Relaxed surfaces of BiTl2Te3 (Immm)

Miller indices refer to the conventional cell with roughly a = 4.6 Å, b = 6.4 Å, c = 13.8 Å. A slab's termination, or an adsorbate's site, needn't be the most stable one. Unless it was free, the lattice is the bulk crystal's, which may come from another functional.

A (001) slab (1 Bi, 3 Te and 2 Tl atoms), relaxed in RPBE:
6
Lattice="4.6521 0 0 0 6.495 0 0 0 19.2565" pbc="T T F"
Tl 0 0 7.322
Te 0 3.247 7.402
Te 2.326 0 9.628
Bi 2.326 3.247 9.628
Tl 0 0 11.934
Te 0 3.247 11.855

A (001) slab with CO added as an adsorbate (2 Bi, 1 C, 1 O, 6 Te and 4 Tl atoms), relaxed in RPBE with the first 8 atoms held:
14
Lattice="4.6521 6.495 0 -4.6521 6.495 0 0 0 19.2565" pbc="T T F"
Tl 0 0 6.072
Tl 0 6.495 6.072
Te 0 3.247 6.152
Te 0 9.742 6.152
Bi -2.326 3.247 8.378
Bi 2.326 3.247 8.378
Te -2.326 6.495 8.378
Te 2.326 6.495 8.378
Te 0 3.248 10.622
Te 0 9.743 10.622
Tl -4.648 6.497 10.689
Tl -0.004 6.497 10.689
C -2.326 5.339 14.358
O -2.326 4.637 15.255

A (001) slab with CO2H added as an adsorbate (2 Bi, 1 C, 1 H, 2 O, 6 Te and 4 Tl atoms), relaxed in RPBE with the first 8 atoms held:
16
Lattice="4.6521 6.495 0 -4.6521 6.495 0 0 0 19.2565" pbc="T T F"
Tl 0 0 6.072
Tl 0 6.495 6.072
Te 0 3.247 6.152
Te 0 9.742 6.152
Bi -2.326 3.247 8.378
Bi 2.326 3.247 8.378
Te -2.326 6.495 8.378
Te 2.326 6.495 8.378
Te -0.049 9.749 10.572
Te 0.118 3.252 10.706
Tl -0.001 6.583 10.799
Tl -0.003 12.915 10.795
H -2.15 9.776 12.362
C 0.645 3.224 12.916
O 1.959 3.268 13.19
O -0.22 3.178 13.745

A (001) slab with CO2H added as an adsorbate (2 Bi, 1 C, 1 H, 2 O, 6 Te and 4 Tl atoms), relaxed in RPBE with the first 8 atoms held:
16
Lattice="4.6521 6.495 0 -4.6521 6.495 0 0 0 19.2565" pbc="T T F"
Tl 0 0 6.072
Tl 0 6.495 6.072
Te 0 3.247 6.152
Te 0 9.742 6.152
Bi -2.326 3.247 8.378
Bi 2.326 3.247 8.378
Te -2.326 6.495 8.378
Te 2.326 6.495 8.378
Te -0.04 9.715 10.542
Te -0.119 3.22 10.818
Tl 0.004 6.548 10.782
Tl 0.01 12.874 10.803
C -1.171 3.491 12.738
O -1.453 4.554 13.242
O -1.449 2.276 13.294
H 2.728 8.958 14.133
